Relaxed structures from a DFT study of AlMe2(OiPr) adsorbed on bare Mo(110)

They can include metastable forms and reference structures, such as a clean host or a free molecule. Learned potentials proposed many of the starting structures, and made any amorphous part.

A slab (AlC5H13Mo64O), relaxed in rev-vdW-DF2 with the first 32 atoms held:
84
Lattice="10.9054 0 0 -3.6351 10.2817 0 0 0 31.0403" pbc="T T F"
Mo 0.909 1.286 5.006
Mo 3.635 1.286 5.006
Mo 6.361 1.286 5.006
Mo 9.088 1.286 5.006
Mo 0 3.856 5.006
Mo 2.727 3.856 5.006
Mo 5.453 3.856 5.006
Mo 8.179 3.856 5.006
Mo -0.909 6.426 5.006
Mo 1.817 6.426 5.006
Mo 4.544 6.426 5.006
Mo 7.27 6.426 5.006
Mo -1.817 8.997 5.006
Mo 0.909 8.997 5.006
Mo 3.635 8.997 5.006
Mo 6.361 8.997 5.006
Mo 0 0 7.232
Mo 2.727 0 7.232
Mo 5.453 0 7.232
Mo 8.179 0 7.232
Mo -0.909 2.57 7.232
Mo 1.817 2.57 7.232
Mo 4.544 2.57 7.232
Mo 7.27 2.57 7.232
Mo -1.817 5.141 7.232
Mo 0.909 5.141 7.232
Mo 3.635 5.141 7.232
Mo 6.361 5.141 7.232
Mo -2.727 7.711 7.232
Mo 0 7.711 7.232
Mo 2.727 7.711 7.232
Mo 5.453 7.711 7.232
Mo 6.377 1.288 9.445
Mo 5.467 3.88 9.42
Mo 0.92 1.282 9.488
Mo 3.62 1.277 9.464
Mo 9.087 1.283 9.463
Mo 0.002 3.845 9.461
Mo 2.716 3.868 9.477
Mo 8.18 3.855 9.459
Mo -0.905 6.414 9.465
Mo 1.821 6.422 9.47
Mo 4.533 6.436 9.478
Mo 7.278 6.43 9.461
Mo -1.826 8.997 9.46
Mo 0.904 8.999 9.469
Mo 3.628 9.011 9.454
Mo 6.352 8.993 9.466
Mo 4.603 2.652 11.519
Mo 7.28 2.555 11.611
Mo 9.98 2.6 11.582
Mo -1.79 5.142 11.611
Mo 0.927 5.159 11.646
Mo 6.36 5.154 11.584
Mo -2.721 7.694 11.59
Mo 2.683 7.692 11.649
Mo 5.447 7.687 11.589
Mo -0.073 7.767 11.599
Mo 1.806 10.254 11.641
Mo 4.495 10.275 11.594
Mo 7.225 10.261 11.604
Mo 1.782 2.536 11.686
Mo 3.664 5.117 11.655
Mo -0.879 10.276 11.686
C 2.419 5.98 13.371
O 2.315 1.25 13.574
H 10.46 0.66 13.752
Al 4.199 1.329 13.771
H 1.431 5.59 13.753
H 2.471 7.037 13.765
H -2.99 9.468 13.937
H 3.193 5.422 13.953
C 0.292 0.125 14.407
H 0.414 2.911 14.547
C 1.457 1.028 14.751
C 1.026 2.378 15.296
H 6.991 10.122 15.303
H 2.096 0.51 15.488
H 1.898 3.002 15.54
C 4.678 1.293 15.684
H 5.759 1.475 15.782
H 4.465 0.316 16.146
H 0.425 2.246 16.208
H 4.155 2.067 16.269

A slab (AlC5H13Mo64O), relaxed in vdW-DF2 with the first 32 atoms held:
84
Lattice="11.1831 0 0 -3.7277 10.5435 0 0 0 31.8308" pbc="T T F"
Mo 0.932 1.318 5.134
Mo 3.727 1.318 5.134
Mo 6.523 1.318 5.134
Mo 9.319 1.318 5.134
Mo 0 3.954 5.134
Mo 2.796 3.954 5.134
Mo 5.592 3.954 5.134
Mo 8.387 3.954 5.134
Mo -0.932 6.59 5.134
Mo 1.864 6.59 5.134
Mo 4.66 6.59 5.134
Mo 7.456 6.59 5.134
Mo -1.864 9.226 5.134
Mo 0.932 9.226 5.134
Mo 3.727 9.226 5.134
Mo 6.523 9.226 5.134
Mo 0 0 7.417
Mo 2.796 0 7.417
Mo 5.592 0 7.417
Mo 8.387 0 7.417
Mo -0.932 2.636 7.417
Mo 1.864 2.636 7.417
Mo 4.66 2.636 7.417
Mo 7.456 2.636 7.417
Mo -1.864 5.272 7.417
Mo 0.932 5.272 7.417
Mo 3.727 5.272 7.417
Mo 6.523 5.272 7.417
Mo -2.796 7.907 7.417
Mo 0 7.907 7.417
Mo 2.796 7.907 7.417
Mo 5.592 7.907 7.417
Mo 0.947 1.315 9.733
Mo 3.713 1.308 9.712
Mo 6.54 1.322 9.69
Mo 9.314 1.32 9.7
Mo 0.004 3.943 9.71
Mo 2.788 3.962 9.727
Mo 5.603 3.982 9.664
Mo 8.389 3.953 9.705
Mo -0.929 6.575 9.709
Mo 1.868 6.584 9.721
Mo 4.648 6.596 9.721
Mo 7.464 6.596 9.706
Mo -1.867 9.221 9.7
Mo 0.926 9.23 9.713
Mo 3.719 9.239 9.704
Mo 6.515 9.225 9.712
Mo 4.718 2.724 11.825
Mo 8.347 -0.001 11.897
Mo 7.466 2.621 11.9
Mo 10.241 2.65 11.886
Mo -1.833 5.269 11.903
Mo 0.945 5.292 11.942
Mo 6.514 5.292 11.879
Mo 2.751 7.906 11.943
Mo 5.593 7.886 11.884
Mo 8.39 7.895 11.891
Mo -0.072 7.962 11.889
Mo 1.854 10.514 11.94
Mo 7.402 10.519 11.864
Mo 1.819 2.598 11.977
Mo 3.755 5.247 11.958
Mo -0.906 10.523 11.994
C 2.535 6.074 13.804
O 2.457 1.278 14.02
Al 4.339 1.328 14.119
H 1.551 5.698 14.156
H 2.585 7.123 14.164
H 10.971 0.434 14.414
H 3.289 5.525 14.392
H -2.789 9.674 14.832
H 0.452 2.913 14.988
C 0.544 0.101 15.139
C 1.66 1.13 15.29
C 1.162 2.513 15.718
H 1.993 3.215 15.814
H 2.372 0.757 16.03
C 4.972 1.32 16.003
H 6.054 1.477 16.017
H -3.699 10.516 16.095
H 4.772 0.368 16.506
H 4.514 2.117 16.599
H 0.658 2.443 16.686

A slab (Mo64), relaxed in vdW-DF2 with the first 32 atoms held:
64
Lattice="11.1831 0 0 -3.7277 10.5435 0 0 0 31.8308" pbc="T T F"
Mo 0.932 1.318 5.134
Mo 3.727 1.318 5.134
Mo 6.523 1.318 5.134
Mo 9.319 1.318 5.134
Mo 0 3.954 5.134
Mo 2.796 3.954 5.134
Mo 5.592 3.954 5.134
Mo 8.387 3.954 5.134
Mo -0.932 6.59 5.134
Mo 1.864 6.59 5.134
Mo 4.66 6.59 5.134
Mo 7.456 6.59 5.134
Mo -1.864 9.226 5.134
Mo 0.932 9.226 5.134
Mo 3.727 9.226 5.134
Mo 6.523 9.226 5.134
Mo 0 0 7.417
Mo 2.796 0 7.417
Mo 5.592 0 7.417
Mo 8.387 0 7.417
Mo -0.932 2.636 7.417
Mo 1.864 2.636 7.417
Mo 4.66 2.636 7.417
Mo 7.456 2.636 7.417
Mo -1.864 5.272 7.417
Mo 0.932 5.272 7.417
Mo 3.727 5.272 7.417
Mo 6.523 5.272 7.417
Mo -2.796 7.907 7.417
Mo 0 7.907 7.417
Mo 2.796 7.907 7.417
Mo 5.592 7.907 7.417
Mo 0.933 1.319 9.709
Mo 3.728 1.318 9.71
Mo 6.525 1.317 9.71
Mo 9.321 1.318 9.71
Mo -0.001 3.953 9.71
Mo 2.795 3.953 9.709
Mo 5.59 3.954 9.71
Mo 8.387 3.954 9.711
Mo -0.931 6.589 9.711
Mo 1.865 6.589 9.709
Mo 4.66 6.59 9.709
Mo 7.454 6.591 9.71
Mo -1.865 9.226 9.71
Mo 0.932 9.226 9.71
Mo 3.727 9.224 9.709
Mo 6.522 9.226 9.709
Mo 0.001 0.001 11.897
Mo 2.793 -0.001 11.896
Mo 5.591 0.003 11.894
Mo 1.866 2.636 11.897
Mo 4.659 2.635 11.896
Mo 7.457 2.638 11.896
Mo 10.249 2.636 11.897
Mo -1.86 5.271 11.897
Mo 0.93 5.271 11.896
Mo 3.727 5.274 11.897
Mo 6.523 5.271 11.894
Mo 0.001 7.909 11.895
Mo 2.799 7.905 11.895
Mo 5.591 7.909 11.897
Mo 8.383 7.908 11.895
Mo 4.662 10.541 11.895
